Relaxed structures: AuF2

In AuF2, every Au atom was replaced by Cu or Ag. Each began in the structure of AuF2, and the atoms and the lattice relaxed within its symmetry.

AuF2 (Cmce), relaxed in r2SCAN+D3(BJ) (our DFT code):
{"group": "Cmce", "cell": {"a": 5.948, "b": 5.888, "c": 5.201}, "sites": [["Au", "4a", 0, 0, 0], ["F", "8e", 0.25, 0.1149, 0.75]]}

AuF2 (Cmce), relaxed in LDA (VASP):
{"group": "Cmce", "cell": {"a": 5.875, "b": 5.722, "c": 5.075}, "sites": [["Au", "4a", 0, 0, 0], ["F", "8e", 0.25, 0.1252, 0.75]]}

AuF2 (Cmce), relaxed in optB88-vdW (SIESTA):
{"group": "Cmce", "cell": {"a": 5.975, "b": 6.005, "c": 5.188}, "sites": [["Au", "4a", 0, 0, 0], ["F", "8e", 0.25, 0.1359, 0.75]]}

CuF2 (Cmce), spin-polarized, not the ground state, unstable to distortion according to a learned potential, relaxed in r2SCAN+D3(BJ) (our DFT code) (doubtful):
{"group": "Cmce", "cell": {"a": 5.15, "b": 5.567, "c": 4.68}, "sites": [["Cu", "4a", 0, 0, 0], ["F", "8e", 0.25, 0.1365, 0.75]]}

CuF2 (Cmce), spin-polarized, not the ground state, unstable to distortion according to a learned potential, relaxed in rVV10 (our DFT code):
{"group": "Cmce", "cell": {"a": 5.233, "b": 5.749, "c": 4.732}, "sites": [["Cu", "4a", 0, 0, 0], ["F", "8e", 0.25, 0.1357, 0.75]]}

CuF2 (Cmce), spin-polarized, not the ground state, unstable to distortion according to a learned potential, relaxed in LDA (VASP) (doubtful):
{"group": "Cmce", "cell": {"a": 5.104, "b": 5.422, "c": 4.649}, "sites": [["Cu", "4a", 0, 0, 0], ["F", "8e", 0.25, 0.1325, 0.75]]}

CuF2 (Cmce), spin-polarized, not the ground state, unstable to distortion according to a learned potential, relaxed in optB88-vdW (SIESTA) (doubtful):
{"group": "Cmce", "cell": {"a": 5.265, "b": 5.622, "c": 4.782}, "sites": [["Cu", "4a", 0, 0, 0], ["F", "8e", 0.25, 0.1313, 0.75]]}

AgF2 (Cmce), relaxed in r2SCAN+D3(BJ) (our DFT code):
{"group": "Cmce", "cell": {"a": 5.682, "b": 5.621, "c": 5.193}, "sites": [["Ag", "4a", 0, 0, 0], ["F", "8e", 0.25, 0.1413, 0.75]]}

AgF2 (Cmce), relaxed in rVV10 (our DFT code):
{"group": "Cmce", "cell": {"a": 5.748, "b": 5.73, "c": 5.263}, "sites": [["Ag", "4a", 0, 0, 0], ["F", "8e", 0.25, 0.146, 0.75]]}

AgF2 (Cmce), relaxed in LDA (VASP):
{"group": "Cmce", "cell": {"a": 5.569, "b": 5.478, "c": 5.102}, "sites": [["Ag", "4a", 0, 0, 0], ["F", "8e", 0.25, 0.148, 0.75]]}

AgF2 (Cmce), relaxed in optB88-vdW (SIESTA):
{"group": "Cmce", "cell": {"a": 5.727, "b": 5.727, "c": 5.263}, "sites": [["Ag", "4a", 0, 0, 0], ["F", "8e", 0.25, 0.153, 0.75]]}

CuF2 (Cmce), held on the lattice of AuF2, spin-polarized, relaxed in r2SCAN+D3(BJ) (our DFT code) (doubtful):
{"group": "Cmce", "cell": {"a": 5.948, "b": 5.889, "c": 5.201}, "sites": [["Cu", "4a", 0, 0, 0], ["F", "8e", 0.25, 0.052, 0.75]]}

CuF2 (Cmce), held on the lattice of AuF2, spin-polarized, relaxed in rVV10 (our DFT code) (doubtful):
{"group": "Cmce", "cell": {"a": 6.009, "b": 6.008, "c": 5.235}, "sites": [["Cu", "4a", 0, 0, 0], ["F", "8e", 0.25, 0.0453, 0.75]]}

CuF2 (Cmce), held on the lattice of AuF2, spin-polarized, relaxed in LDA (VASP) (doubtful):
{"group": "Cmce", "cell": {"a": 5.875, "b": 5.722, "c": 5.075}, "sites": [["Cu", "4a", 0, 0, 0], ["F", "8e", 0.25, 0.0196, 0.75]]}

CuF2 (Cmce), held on the lattice of AuF2, spin-polarized, relaxed in optB88-vdW (SIESTA) (doubtful):
{"group": "Cmce", "cell": {"a": 5.975, "b": 6.005, "c": 5.188}, "sites": [["Cu", "4a", 0, 0, 0], ["F", "8e", 0.25, 0.0593, 0.75]]}
